Relaxed structures: PtSeS on Cu2WS4

In the stack, the two sheets are strained by up to about 3% to share a cell.

The stack (Cu16Pt21S53Se21W8), relaxed in r2SCAN+rVV10:
119
Lattice="10.8043 0 0 5.4022 21.7212 0 0 0 22.3139" pbc="T T F"
S 1.287 1.295 7.007
S 6.695 1.297 6.999
S 4.112 4.132 7.007
S 9.514 4.14 7.006
S 6.691 6.726 7.007
S 12.097 6.723 7.008
S 4.11 9.563 7.005
S 9.518 9.567 7.005
S 6.687 12.156 7.001
S 12.101 12.154 6.996
S 4.109 14.995 6.997
S 9.519 14.992 6.995
S 6.686 17.587 6.999
S 12.1 17.588 6.99
S 9.516 20.423 6.997
S 14.913 20.43 6.997
Cu 8.107 0.004 8.297
W 10.8 -0.001 8.285
Cu 5.408 2.711 8.302
Cu 10.794 2.714 8.306
Cu 2.7 5.427 8.306
W 5.403 5.427 8.287
Cu 8.104 5.433 8.304
W 10.804 5.433 8.291
Cu 5.399 8.144 8.307
Cu 10.811 8.151 8.305
Cu 2.701 10.861 8.3
W 5.397 10.863 8.284
Cu 8.101 10.861 8.297
W 10.808 10.866 8.281
Cu 5.389 13.574 8.298
Cu 10.823 13.583 8.29
W 5.395 16.292 8.279
Cu 8.1 16.288 8.289
W 10.812 16.29 8.269
Cu 13.508 16.295 8.292
Cu 5.384 19.002 8.296
Cu 10.819 19.006 8.287
Cu 8.102 21.716 8.297
W 10.811 21.714 8.276
S 4.124 1.275 9.575
S 9.516 1.287 9.59
S 1.278 4.135 9.587
S 6.689 4.139 9.584
S 4.12 6.711 9.591
S 9.521 6.731 9.582
S 6.682 9.579 9.584
S 12.091 9.58 9.588
S 4.112 12.151 9.584
S 9.521 12.171 9.556
S 6.68 15.002 9.568
S 12.104 15.008 9.569
S 9.521 17.582 9.551
S 14.913 17.579 9.582
S 6.679 20.417 9.567
S 12.104 20.424 9.566
S 7.507 2.24 12.717
S 11.121 2.244 12.72
S 3.91 2.251 12.746
S 9.314 5.333 12.725
S 2.123 5.356 12.729
S 5.703 5.35 12.732
S 7.519 8.439 12.735
S 11.105 8.443 12.729
S 3.912 8.452 12.722
S 5.719 11.554 12.724
S 12.913 11.555 12.716
S 3.915 14.655 12.71
S 11.094 14.652 12.741
S 5.728 17.764 12.725
S 12.904 17.758 12.713
S 7.531 20.868 12.749
S 11.095 20.866 12.742
S 14.719 20.855 12.709
S 9.308 11.537 12.755
S 7.528 14.649 12.754
S 9.308 17.758 12.767
Pt 0.309 0.171 13.95
Pt 7.513 0.169 13.948
Pt 12.913 9.481 13.949
Pt 3.913 12.584 13.947
Pt 12.913 15.685 13.945
Pt 14.716 18.788 13.942
Pt 3.912 0.178 13.982
Pt 2.108 3.28 13.961
Pt 5.714 3.276 13.961
Pt 9.313 3.268 13.952
Pt 3.913 6.381 13.966
Pt 7.514 6.37 13.958
Pt 11.115 6.373 13.955
Pt 5.714 9.479 13.953
Pt 9.312 9.47 13.973
Pt 7.512 12.578 13.975
Pt 11.113 12.578 13.964
Pt 5.713 15.687 13.953
Pt 9.312 15.684 13.988
Pt 7.511 18.794 13.978
Pt 11.114 18.791 13.969
Se 2.096 1.21 15.326
Se 5.728 1.206 15.327
Se 9.313 1.193 15.311
Se 3.913 4.308 15.325
Se 7.518 4.298 15.32
Se 11.107 4.301 15.319
Se 2.104 7.412 15.319
Se 5.719 7.41 15.323
Se 9.317 7.39 15.325
Se 3.911 10.512 15.309
Se 7.508 10.501 15.33
Se 11.119 10.504 15.324
Se 5.704 13.616 15.32
Se 9.318 13.604 15.337
Se 12.919 13.615 15.311
Se 7.5 16.719 15.335
Se 11.128 16.716 15.329
Se 14.713 16.715 15.306
Se 5.697 19.824 15.319
Se 9.318 19.824 15.339
Se 12.924 19.82 15.313
